Relaxed structures from a DFT study of CH3CH(CH3)NCHCNCH(CH3)CH3 adsorbed on Co/Si-terminated CoSi(100)

They can include metastable forms and reference structures, such as a clean host or a free molecule. Learned potentials proposed many of the starting structures, and made any amorphous part.

A slab (C8Co64H15N2Si64), relaxed in rev-vdW-DF2 with the first 64 atoms held:
153
Lattice="12.4992 0 0 0 12.4992 0 0 0 25" pbc="T T F"
Co 0 2.219 6
Co 6.25 2.219 6
Co 3.125 5.344 6
Co 9.374 5.344 6
Co 0 8.469 6
Co 6.25 8.469 6
Co 3.125 11.594 6
Co 9.374 11.594 6
Si 0.983 0 6.055
Si 7.232 0 6.055
Si 4.107 3.125 6.055
Si 10.357 3.125 6.055
Si 0.983 6.25 6.055
Si 7.232 6.25 6.055
Si 4.107 9.374 6.055
Si 10.357 9.374 6.055
Si 4.687 0.58 6.874
Si 10.937 0.58 6.874
Co 2.468 1.562 6.929
Co 8.718 1.562 6.929
Si 1.562 3.704 6.874
Si 7.812 3.704 6.874
Co 5.593 4.687 6.929
Co 11.842 4.687 6.929
Si 4.687 6.829 6.874
Si 10.937 6.829 6.874
Co 2.468 7.812 6.929
Co 8.718 7.812 6.929
Si 1.562 9.954 6.874
Si 7.812 9.954 6.874
Co 5.593 10.937 6.929
Co 11.842 10.937 6.929
Co 4.687 2.468 8.21
Co 10.937 2.468 8.21
Co 1.562 5.593 8.21
Co 7.812 5.593 8.21
Co 4.687 8.718 8.21
Co 10.937 8.718 8.21
Co 1.562 11.842 8.21
Co 7.812 11.842 8.21
Si 0.58 1.562 8.264
Si 6.829 1.562 8.264
Si 3.704 4.687 8.264
Si 9.954 4.687 8.264
Si 0.58 7.812 8.264
Si 6.829 7.812 8.264
Si 3.704 10.937 8.264
Si 9.954 10.937 8.264
Co 5.344 0 9.139
Co 11.594 0 9.139
Si 3.125 0.983 9.084
Si 9.374 0.983 9.084
Co 2.219 3.125 9.139
Co 8.469 3.125 9.139
Si 0 4.107 9.084
Si 6.25 4.107 9.084
Co 5.344 6.25 9.139
Co 11.594 6.25 9.139
Si 3.125 7.232 9.084
Si 9.374 7.232 9.084
Co 2.219 9.374 9.139
Co 8.469 9.374 9.139
Si 0 10.357 9.084
Si 6.25 10.357 9.084
Co 0.008 2.217 10.422
Co 6.251 2.214 10.415
Co 3.131 5.345 10.424
Co 9.389 5.336 10.421
Co 0.017 8.467 10.426
Co 6.274 8.473 10.433
Co 3.143 11.594 10.427
Co 9.371 11.591 10.448
Si 0.986 0.005 10.49
Si 4.1 3.132 10.477
Si 10.352 3.116 10.503
Si 7.236 6.248 10.482
Si 0.981 6.252 10.494
Si 4.118 9.383 10.491
Si 10.362 9.369 10.495
Si 7.225 12.477 10.526
Si 4.687 0.577 11.314
Si 10.956 0.566 11.289
Co 2.477 1.546 11.312
Si 1.56 3.698 11.303
Si 7.82 3.714 11.275
Co 5.604 4.669 11.298
Co 11.854 4.656 11.315
Si 4.691 6.821 11.3
Si 10.95 6.817 11.299
Co 2.489 7.794 11.308
Co 8.75 7.77 11.294
Si 1.573 9.948 11.296
Si 7.842 9.952 11.299
Co 11.867 10.905 11.306
Co 8.727 1.508 11.364
Co 5.628 10.927 11.376
Co 4.69 2.517 12.59
Co 10.968 2.463 12.62
Co 1.602 5.618 12.609
Co 7.863 5.628 12.605
Co 4.725 8.73 12.605
Co 11.002 8.736 12.614
Co 1.621 11.877 12.606
Si 6.796 1.666 12.707
Si 3.722 4.685 12.829
Si 6.875 7.748 12.83
Si 3.735 10.969 12.777
Co 7.846 11.838 12.755
Si 0.61 1.561 12.856
Si 9.993 4.669 12.865
Si 0.632 7.806 12.861
Si 10.002 10.919 12.853
Co 2.2 3.095 13.419
Co 8.424 3.126 13.359
Co 5.319 6.2 13.42
Co 11.602 6.203 13.401
Co 2.232 9.346 13.396
Co 8.503 9.282 13.372
Co 11.625 12.436 13.381
Co 5.346 0.086 13.527
Si 9.515 0.903 13.531
Si 3.198 0.984 13.499
Si 0.083 4.071 13.479
Si 6.327 4.103 13.461
Si 3.205 7.203 13.47
Si 9.496 7.175 13.46
Si 6.353 10.098 13.472
Si 0.119 10.318 13.466
C 7.074 12.138 14.546
N 6.006 11.25 14.864
N 8.821 1.113 15.21
C 7.719 0.415 15.527
H 10.402 2.336 15.696
H 4.096 9.47 15.789
H 3.425 11.125 15.811
H 8.345 3.681 15.996
C 9.553 1.889 16.242
C 4.142 10.446 16.296
C 5.554 11.014 16.258
H 6.531 9.089 16.499
H 7.354 0.47 16.558
C 8.698 3.02 16.806
H 5.538 12.001 16.753
H 10.714 0.158 16.855
H 7.581 10.473 16.893
C 6.552 10.089 16.961
C 10.111 0.955 17.315
H 7.816 2.637 17.343
H 3.833 10.305 17.342
H 9.291 3.625 17.508
H 9.307 0.489 17.905
H 10.753 1.521 18.006
H 6.288 9.981 18.023

A slab (C8Co64H15N2Si64), relaxed in rev-vdW-DF2 with the first 64 atoms held:
153
Lattice="12.4992 0 0 0 12.4992 0 0 0 25" pbc="T T F"
Co 0 2.219 6
Co 6.25 2.219 6
Co 3.125 5.344 6
Co 9.374 5.344 6
Co 0 8.469 6
Co 6.25 8.469 6
Co 3.125 11.594 6
Co 9.374 11.594 6
Si 0.983 0 6.055
Si 7.232 0 6.055
Si 4.107 3.125 6.055
Si 10.357 3.125 6.055
Si 0.983 6.25 6.055
Si 7.232 6.25 6.055
Si 4.107 9.374 6.055
Si 10.357 9.374 6.055
Si 4.687 0.58 6.874
Si 10.937 0.58 6.874
Co 2.468 1.562 6.929
Co 8.718 1.562 6.929
Si 1.562 3.704 6.874
Si 7.812 3.704 6.874
Co 5.593 4.687 6.929
Co 11.842 4.687 6.929
Si 4.687 6.829 6.874
Si 10.937 6.829 6.874
Co 2.468 7.812 6.929
Co 8.718 7.812 6.929
Si 1.562 9.954 6.874
Si 7.812 9.954 6.874
Co 5.593 10.937 6.929
Co 11.842 10.937 6.929
Co 4.687 2.468 8.21
Co 10.937 2.468 8.21
Co 1.562 5.593 8.21
Co 7.812 5.593 8.21
Co 4.687 8.718 8.21
Co 10.937 8.718 8.21
Co 1.562 11.842 8.21
Co 7.812 11.842 8.21
Si 0.58 1.562 8.264
Si 6.829 1.562 8.264
Si 3.704 4.687 8.264
Si 9.954 4.687 8.264
Si 0.58 7.812 8.264
Si 6.829 7.812 8.264
Si 3.704 10.937 8.264
Si 9.954 10.937 8.264
Co 5.344 0 9.139
Co 11.594 0 9.139
Si 3.125 0.983 9.084
Si 9.374 0.983 9.084
Co 2.219 3.125 9.139
Co 8.469 3.125 9.139
Si 0 4.107 9.084
Si 6.25 4.107 9.084
Co 5.344 6.25 9.139
Co 11.594 6.25 9.139
Si 3.125 7.232 9.084
Si 9.374 7.232 9.084
Co 2.219 9.374 9.139
Co 8.469 9.374 9.139
Si 0 10.357 9.084
Si 6.25 10.357 9.084
Co 0.013 2.217 10.423
Co 6.276 2.227 10.428
Co 3.136 5.344 10.421
Co 9.372 5.342 10.445
Co 0.01 8.468 10.421
Co 6.252 8.456 10.42
Co 3.133 11.593 10.424
Co 9.387 11.586 10.422
Si 0.982 0.003 10.492
Si 7.234 0.001 10.483
Si 4.118 3.131 10.482
Si 10.36 3.124 10.498
Si 7.229 6.231 10.531
Si 0.983 6.256 10.487
Si 4.104 9.378 10.482
Si 10.352 9.366 10.5
Si 4.692 0.567 11.299
Si 10.948 0.57 11.298
Co 2.486 1.543 11.306
Co 8.747 1.525 11.298
Si 1.566 3.696 11.293
Si 7.846 3.694 11.297
Co 11.865 4.658 11.306
Si 4.689 6.825 11.324
Si 10.956 6.816 11.291
Co 2.48 7.797 11.308
Si 1.562 9.95 11.303
Si 7.817 9.959 11.28
Co 5.604 10.915 11.303
Co 11.857 10.91 11.31
Co 5.624 4.684 11.368
Co 8.736 7.752 11.387
Co 4.727 2.477 12.585
Co 10.999 2.488 12.614
Co 1.609 5.627 12.601
Co 10.988 8.729 12.613
Co 4.698 8.756 12.602
Co 1.606 11.871 12.608
Co 7.86 11.888 12.603
Si 3.712 4.705 12.731
Si 6.795 7.873 12.719
Si 6.869 1.518 12.84
Co 7.839 5.561 12.77
Si 0.617 7.815 12.847
Si 3.726 10.931 12.837
Si 9.991 10.931 12.848
Si 0.629 1.558 12.86
Si 10.011 4.677 12.868
Co 8.492 3.042 13.385
Co 2.229 3.094 13.397
Co 11.631 6.196 13.387
Co 2.203 9.348 13.419
Co 8.434 9.388 13.352
Co 5.325 12.451 13.418
Co 11.601 12.456 13.399
Si 9.49 0.934 13.463
Si 3.211 0.958 13.469
Si 6.343 3.896 13.472
Si 0.114 4.069 13.473
Si 3.187 7.231 13.488
Si 0.089 10.328 13.475
Si 6.337 10.349 13.462
Co 5.296 6.254 13.568
Si 9.562 7.2 13.554
C 7.583 6.147 14.606
N 5.625 4.799 14.937
N 8.531 7.003 15.035
H 3.96 3.617 15.269
C 6.399 5.877 15.345
H 8.883 9.632 15.542
C 4.677 4.174 15.904
H 10.393 8.783 15.998
H 5.939 2.412 16.128
H 3.448 5.961 16.104
H 6.186 6.318 16.32
C 9.343 8.945 16.288
C 8.574 7.634 16.367
C 3.895 5.181 16.737
H 7.534 7.869 16.658
C 5.444 3.166 16.758
H 10.223 6.429 17.096
H 3.079 4.654 17.253
H 9.323 9.463 17.258
H 4.75 2.646 17.435
H 6.211 3.671 17.367
H 8.621 5.721 17.417
C 9.185 6.664 17.381
H 4.518 5.662 17.508
H 9.19 7.108 18.387

A slab (C8Co64H15N2Si64), relaxed in rev-vdW-DF2 with the first 64 atoms held:
153
Lattice="12.4992 0 0 0 12.4992 0 0 0 25" pbc="T T F"
Co 0 2.219 6
Co 6.25 2.219 6
Co 3.125 5.344 6
Co 9.374 5.344 6
Co 0 8.469 6
Co 6.25 8.469 6
Co 3.125 11.594 6
Co 9.374 11.594 6
Si 0.983 0 6.055
Si 7.232 0 6.055
Si 4.107 3.125 6.055
Si 10.357 3.125 6.055
Si 0.983 6.25 6.055
Si 7.232 6.25 6.055
Si 4.107 9.374 6.055
Si 10.357 9.374 6.055
Si 4.687 0.58 6.874
Si 10.937 0.58 6.874
Co 2.468 1.562 6.929
Co 8.718 1.562 6.929
Si 1.562 3.704 6.874
Si 7.812 3.704 6.874
Co 5.593 4.687 6.929
Co 11.842 4.687 6.929
Si 4.687 6.829 6.874
Si 10.937 6.829 6.874
Co 2.468 7.812 6.929
Co 8.718 7.812 6.929
Si 1.562 9.954 6.874
Si 7.812 9.954 6.874
Co 5.593 10.937 6.929
Co 11.842 10.937 6.929
Co 4.687 2.468 8.21
Co 10.937 2.468 8.21
Co 1.562 5.593 8.21
Co 7.812 5.593 8.21
Co 4.687 8.718 8.21
Co 10.937 8.718 8.21
Co 1.562 11.842 8.21
Co 7.812 11.842 8.21
Si 0.58 1.562 8.264
Si 6.829 1.562 8.264
Si 3.704 4.687 8.264
Si 9.954 4.687 8.264
Si 0.58 7.812 8.264
Si 6.829 7.812 8.264
Si 3.704 10.937 8.264
Si 9.954 10.937 8.264
Co 5.344 0 9.139
Co 11.594 0 9.139
Si 3.125 0.983 9.084
Si 9.374 0.983 9.084
Co 2.219 3.125 9.139
Co 8.469 3.125 9.139
Si 0 4.107 9.084
Si 6.25 4.107 9.084
Co 5.344 6.25 9.139
Co 11.594 6.25 9.139
Si 3.125 7.232 9.084
Si 9.374 7.232 9.084
Co 2.219 9.374 9.139
Co 8.469 9.374 9.139
Si 0 10.357 9.084
Si 6.25 10.357 9.084
Co 0.016 2.219 10.425
Co 6.275 2.223 10.43
Co 3.143 5.346 10.427
Co 9.37 5.343 10.45
Co 0.008 8.464 10.421
Co 6.256 8.463 10.422
Co 3.131 11.592 10.423
Co 9.389 11.585 10.42
Si 0.981 0.003 10.492
Si 4.117 3.133 10.486
Si 10.361 3.122 10.496
Si 7.226 6.231 10.533
Si 0.984 6.254 10.489
Si 4.102 9.378 10.479
Si 10.352 9.361 10.499
Si 7.236 12.498 10.478
Si 4.69 0.567 11.298
Si 10.951 0.571 11.296
Co 2.487 1.544 11.306
Co 8.75 1.521 11.292
Si 1.572 3.699 11.295
Si 7.843 3.704 11.296
Co 11.864 4.657 11.308
Si 4.691 6.828 11.318
Si 10.947 6.814 11.298
Co 2.48 7.794 11.312
Si 1.561 9.946 11.301
Si 7.823 9.96 11.282
Co 5.603 10.917 11.298
Co 11.857 10.905 11.308
Co 5.626 4.678 11.374
Co 8.723 7.762 11.373
Co 4.72 2.473 12.594
Co 11 2.489 12.614
Co 1.619 5.628 12.604
Co 10.965 8.71 12.616
Co 4.698 8.764 12.596
Co 1.602 11.867 12.607
Co 7.861 11.879 12.598
Si 6.809 7.915 12.741
Si 6.872 1.492 12.824
Si 3.732 4.72 12.77
Co 7.844 5.584 12.764
Si 0.606 7.808 12.841
Si 3.72 10.932 12.826
Si 9.995 10.927 12.826
Si 0.631 1.558 12.861
Si 9.997 4.676 12.856
Co 8.501 3.029 13.367
Co 2.232 3.096 13.394
Co 11.617 6.188 13.39
Co 2.199 9.343 13.418
Co 8.443 9.385 13.376
Co 5.316 12.448 13.42
Co 11.601 12.452 13.396
Si 9.496 0.923 13.458
Si 3.202 0.951 13.468
Si 6.347 3.83 13.454
Si 0.118 4.07 13.467
Co 5.347 6.331 13.538
Si 3.197 7.233 13.501
Si 0.084 10.323 13.472
Si 6.329 10.357 13.458
Si 9.499 7.176 13.584
C 7.051 5.84 14.55
N 5.97 4.958 14.85
N 8.845 7.221 15.323
H 9.144 9.909 15.372
C 7.721 6.541 15.568
H 11.372 8.508 15.612
H 3.979 3.231 15.732
H 3.381 4.913 15.794
C 5.503 4.7 16.236
C 4.068 4.193 16.261
H 6.391 2.728 16.425
H 11.294 6.928 16.434
C 9.412 8.026 16.436
C 8.878 9.453 16.355
C 10.935 7.969 16.465
H 7.785 9.481 16.464
H 7.357 6.542 16.602
H 5.526 5.672 16.759
C 6.457 3.712 16.915
H 7.503 4.049 16.861
H 9.332 10.095 17.126
H 3.754 4.04 17.304
H 9.031 7.56 17.362
H 11.3 8.438 17.39
H 6.184 3.586 17.973

A slab (C8Co64H15N2Si64), relaxed in rev-vdW-DF2 with the first 64 atoms held:
153
Lattice="12.4992 0 0 0 12.4992 0 0 0 25" pbc="T T F"
Co 0 2.219 6
Co 6.25 2.219 6
Co 3.125 5.344 6
Co 9.374 5.344 6
Co 0 8.469 6
Co 6.25 8.469 6
Co 3.125 11.594 6
Co 9.374 11.594 6
Si 0.983 0 6.055
Si 7.232 0 6.055
Si 4.107 3.125 6.055
Si 10.357 3.125 6.055
Si 0.983 6.25 6.055
Si 7.232 6.25 6.055
Si 4.107 9.374 6.055
Si 10.357 9.374 6.055
Si 4.687 0.58 6.874
Si 10.937 0.58 6.874
Co 2.468 1.562 6.929
Co 8.718 1.562 6.929
Si 1.562 3.704 6.874
Si 7.812 3.704 6.874
Co 5.593 4.687 6.929
Co 11.842 4.687 6.929
Si 4.687 6.829 6.874
Si 10.937 6.829 6.874
Co 2.468 7.812 6.929
Co 8.718 7.812 6.929
Si 1.562 9.954 6.874
Si 7.812 9.954 6.874
Co 5.593 10.937 6.929
Co 11.842 10.937 6.929
Co 4.687 2.468 8.21
Co 10.937 2.468 8.21
Co 1.562 5.593 8.21
Co 7.812 5.593 8.21
Co 4.687 8.718 8.21
Co 10.937 8.718 8.21
Co 1.562 11.842 8.21
Co 7.812 11.842 8.21
Si 0.58 1.562 8.264
Si 6.829 1.562 8.264
Si 3.704 4.687 8.264
Si 9.954 4.687 8.264
Si 0.58 7.812 8.264
Si 6.829 7.812 8.264
Si 3.704 10.937 8.264
Si 9.954 10.937 8.264
Co 5.344 0 9.139
Co 11.594 0 9.139
Si 3.125 0.983 9.084
Si 9.374 0.983 9.084
Co 2.219 3.125 9.139
Co 8.469 3.125 9.139
Si 0 4.107 9.084
Si 6.25 4.107 9.084
Co 5.344 6.25 9.139
Co 11.594 6.25 9.139
Si 3.125 7.232 9.084
Si 9.374 7.232 9.084
Co 2.219 9.374 9.139
Co 8.469 9.374 9.139
Si 0 10.357 9.084
Si 6.25 10.357 9.084
Co 0.004 2.206 10.422
Co 6.258 2.22 10.423
Co 3.138 5.337 10.422
Co 9.381 5.343 10.424
Co 0.026 8.477 10.428
Co 6.263 8.466 10.423
Co 3.122 11.591 10.443
Co 9.388 11.594 10.422
Si 7.234 0.007 10.487
Si 4.102 3.118 10.504
Si 10.353 3.127 10.481
Si 0.985 6.25 10.484
Si 7.23 6.252 10.493
Si 4.111 9.372 10.497
Si 10.368 9.382 10.482
Si 0.979 12.482 10.531
Si 4.706 0.568 11.289
Si 10.94 0.576 11.326
Co 8.731 1.548 11.309
Si 1.569 3.709 11.278
Si 7.811 3.701 11.303
Co 5.604 4.661 11.314
Co 11.851 4.668 11.296
Si 4.698 6.818 11.299
Si 10.94 6.819 11.297
Co 2.497 7.773 11.299
Co 8.736 7.793 11.305
Si 1.595 9.942 11.297
Si 7.818 9.945 11.292
Co 5.617 10.906 11.303
Co 2.487 1.502 11.384
Co 11.874 10.935 11.37
Co 4.739 2.48 12.621
Co 10.947 2.506 12.601
Co 1.612 5.634 12.604
Co 7.855 5.622 12.609
Co 4.75 8.738 12.613
Co 10.977 8.728 12.587
Co 7.862 11.877 12.599
Si 0.548 1.62 12.728
Si 9.964 10.956 12.735
Si 6.869 1.565 12.849
Si 9.974 4.684 12.834
Si 0.62 7.768 12.842
Co 1.587 11.806 12.767
Si 3.743 4.677 12.876
Si 6.881 7.809 12.861
Si 3.761 10.926 12.856
Co 2.179 3.133 13.349
Co 8.452 3.1 13.42
Si 0.078 4.1 13.442
Co 5.353 6.209 13.4
Co 11.573 6.203 13.414
Co 2.243 9.292 13.386
Co 8.481 9.344 13.396
Co 5.387 12.441 13.377
Si 3.314 0.948 13.549
Si 9.437 0.983 13.491
Si 6.338 4.08 13.479
Si 3.241 7.184 13.463
Si 9.461 7.208 13.469
Si 0.091 10.147 13.476
Si 6.367 10.316 13.469
Co 11.549 0.009 13.574
C 1.372 12.36 14.618
N 11.879 11.059 14.941
N 2.361 0.654 15.062
H 10.199 9.898 15.279
C 0.168 12.131 15.344
H 2.28 3.296 15.708
C 10.927 10.445 15.911
H 4.496 2.015 16.09
H 12.162 8.662 16.125
H 9.723 12.248 16.121
H 0.736 2.549 16.209
H 12.456 0.09 16.313
C 2.486 1.248 16.404
C 1.807 2.616 16.449
H 4.445 0.347 16.716
C 3.965 1.335 16.775
C 11.684 9.425 16.759
C 10.163 11.46 16.75
H 1.98 0.563 17.108
H 9.343 10.943 17.269
H 1.921 3.082 17.441
H 10.989 8.916 17.442
H 12.465 9.917 17.361
H 10.796 11.93 17.519
H 4.077 1.722 17.798
